Relaxed crystal structures

Mg2Zr5O12 (P-1), relaxed in r2SCAN+rVV10:
{"group": "P-1", "cell": {"a": 6.155, "b": 6.008, "c": 6.256, "alpha": 98.77, "beta": 100.33, "gamma": 98.89}, "sites": [["Zr", "1f", 0.5, 0, 0.5], ["Mg", "2i", 0.0945, 0.1409, 0.8252], ["Zr", "2i", 0.1761, 0.3837, 0.3551], ["Zr", "2i", 0.3652, 0.7027, 0.894], ["O", "2i", 0.0878, 0.4223, 0.6776], ["O", "2i", 0.077, 0.8105, 0.923], ["O", "2i", 0.1804, 0.0547, 0.3874], ["O", "2i", 0.3297, 0.4469, 0.0944], ["O", "2i", 0.4115, 0.6741, 0.5616], ["O", "2i", 0.4306, 0.0775, 0.8202]]}

LiMgVO4 (Cmcm), relaxed in LDA:
{"group": "Cmcm", "cell": {"a": 5.542, "b": 8.459, "c": 6.126}, "sites": [["Li", "4c", 0, 0.3389, 0.25], ["Mg", "4a", 0, 0, 0], ["V", "4c", 0, 0.6451, 0.25], ["O", "8f", 0, 0.241, 0.5273], ["O", "8g", 0.2456, 0.518, 0.25]]}

SrLaMgTaO6 (Pc), relaxed in r2SCAN+rVV10:
{"group": "Pc", "cell": {"a": 5.615, "b": 5.641, "c": 9.722, "beta": 125.27}, "sites": [["Sr", "2a", 0, 0.2259, 0], ["La", "2a", 0.4863, 0.2838, 0.4982], ["Mg", "2a", 0.245, 0.2481, 0.75], ["Ta", "2a", 0.745, 0.2471, 0.2496], ["O", "2a", 0.0009, 0.4801, 0.7876], ["O", "2a", 0.0675, 0.0414, 0.291], ["O", "2a", 0.4409, 0.4661, 0.2168], ["O", "2a", 0.5006, 0.0343, 0.7097], ["O", "2a", 0.5645, 0.2676, 0.0061], ["O", "2a", 0.9091, 0.2363, 0.4947]]}

MgScAlO4 (R3m), relaxed in r2SCAN+rVV10:
{"group": "R3m", "cell": {"a": 3.234, "c": 24.769}, "sites": [["Mg", "3a", 0, 0, 0], ["Sc", "3a", 0, 0, 0.2126], ["Al", "3a", 0, 0, 0.4302], ["O", "3a", 0, 0, 0.096], ["O", "3a", 0, 0, 0.355], ["O", "3a", 0, 0, 0.5047], ["O", "3a", 0, 0, 0.9204]]}

MgScAlO4 (P21/m), relaxed in r2SCAN+rVV10:
{"group": "P2_1/m", "cell": {"a": 5.656, "b": 3.206, "c": 8.492, "beta": 102.84}, "sites": [["Sc", "2e", 0.243, 0.25, -0.0043], ["Al", "2e", 0.4637, 0.25, 0.6526], ["Mg", "2e", 0.9632, 0.75, 0.6403], ["O", "2e", 0.5425, 0.25, 0.8728], ["O", "2e", 0.0408, 0.75, 0.8801], ["O", "2e", 0.4036, 0.25, 0.3824], ["O", "2e", 0.8529, 0.75, 0.3874]]}

Mg6TiO8 (Fm-3m), relaxed in r2SCAN+rVV10:
{"group": "Fm-3m", "cell": {"a": 8.407}, "sites": [["Mg", "24d", 0, 0.25, 0.25], ["Ti", "4a", 0, 0, 0], ["O", "8c", 0.25, 0.25, 0.25], ["O", "24e", 0.2322, 0, 0]]}

La2MgTiO6 (P21/c), relaxed in r2SCAN+rVV10:
{"group": "P2_1/n", "cell": {"a": 5.546, "b": 5.562, "c": 7.84, "beta": 90.08}, "sites": [["La", "4e", 0.9937, 0.0303, 0.2495], ["Mg", "2c", 0, 0.5, 0], ["Ti", "2b", 0.5, 0, 0], ["O", "4e", 0.0764, 0.4843, 0.2566], ["O", "4e", 0.7095, 0.2782, 0.0413], ["O", "4e", 0.7237, 0.2899, 0.4601]]}

La2MgZrO6 (P21/c), relaxed in r2SCAN+rVV10:
{"group": "P2_1/n", "cell": {"a": 5.66, "b": 5.76, "c": 8.059, "beta": 89.74}, "sites": [["La", "4e", 0.9893, 0.0425, 0.2489], ["Mg", "2c", 0, 0.5, 0], ["Zr", "2b", 0.5, 0, 0], ["O", "4e", 0.096, 0.47, 0.2502], ["O", "4e", 0.7049, 0.2939, 0.0521], ["O", "4e", 0.7051, 0.2956, 0.4503]]}
